Relaxed crystal structures

LaPd2Ga2 (P4/nmm), relaxed in r2SCAN:
{"group": "P4/nmm", "origin": 2, "cell": {"a": 4.426, "c": 10.008}, "sites": [["La", "2c", 0.25, 0.25, 0.2508], ["Pd", "2a", 0.75, 0.25, 0], ["Pd", "2c", 0.25, 0.25, 0.6284], ["Ga", "2b", 0.75, 0.25, 0.5], ["Ga", "2c", 0.25, 0.25, 0.8779]]}

LaIr2Si2 (I4/mmm), relaxed in r2SCAN:
{"group": "I4/mmm", "cell": {"a": 4.124, "c": 10.385}, "sites": [["La", "2a", 0, 0, 0], ["Ir", "4d", 0, 0.5, 0.25], ["Si", "4e", 0, 0, 0.3703]]}

LaPt2Si2 (P4/nmm), relaxed in PBEsol:
{"group": "P4/nmm", "origin": 2, "cell": {"a": 4.276, "c": 9.791}, "sites": [["La", "2c", 0.25, 0.25, 0.2563], ["Pt", "2a", 0.75, 0.25, 0], ["Pt", "2c", 0.25, 0.25, 0.6202], ["Si", "2b", 0.75, 0.25, 0.5], ["Si", "2c", 0.25, 0.25, 0.8702]]}

LaRh2Si2 (I4/mmm), relaxed in PBEsol:
{"group": "I4/mmm", "cell": {"a": 4.089, "c": 10.253}, "sites": [["La", "2a", 0, 0, 0], ["Rh", "4d", 0, 0.5, 0.25], ["Si", "4e", 0, 0, 0.3723]]}

LaPt2Al2 (P4/nmm), relaxed in r2SCAN:
{"group": "P4/nmm", "origin": 2, "cell": {"a": 4.36, "c": 10.259}, "sites": [["La", "2c", 0.25, 0.25, 0.2502], ["Pt", "2a", 0.75, 0.25, 0], ["Pt", "2c", 0.25, 0.25, 0.6314], ["Al", "2b", 0.75, 0.25, 0.5], ["Al", "2c", 0.25, 0.25, 0.8759]]}

LaPt2Be2 (I4/mmm), relaxed in r2SCAN:
{"group": "I4/mmm", "cell": {"a": 4.027, "c": 10.335}, "sites": [["La", "2a", 0, 0, 0], ["Be", "4d", 0, 0.5, 0.25], ["Pt", "4e", 0, 0, 0.3617]]}

LaIr2B2 (Fddd), relaxed in r2SCAN:
{"group": "Fddd", "origin": 2, "cell": {"a": 6.139, "b": 9.424, "c": 10.602}, "sites": [["La", "8a", 0.125, 0.125, 0.125], ["Ir", "16g", 0.125, 0.125, 0.494], ["B", "16f", 0.125, 0.448, 0.125]]}

LaNi2Si2 (I4/mmm), relaxed in r2SCAN:
{"group": "I4/mmm", "cell": {"a": 4.102, "c": 9.677}, "sites": [["La", "2a", 0, 0, 0], ["Ni", "4d", 0, 0.5, 0.25], ["Si", "4e", 0, 0, 0.3645]]}
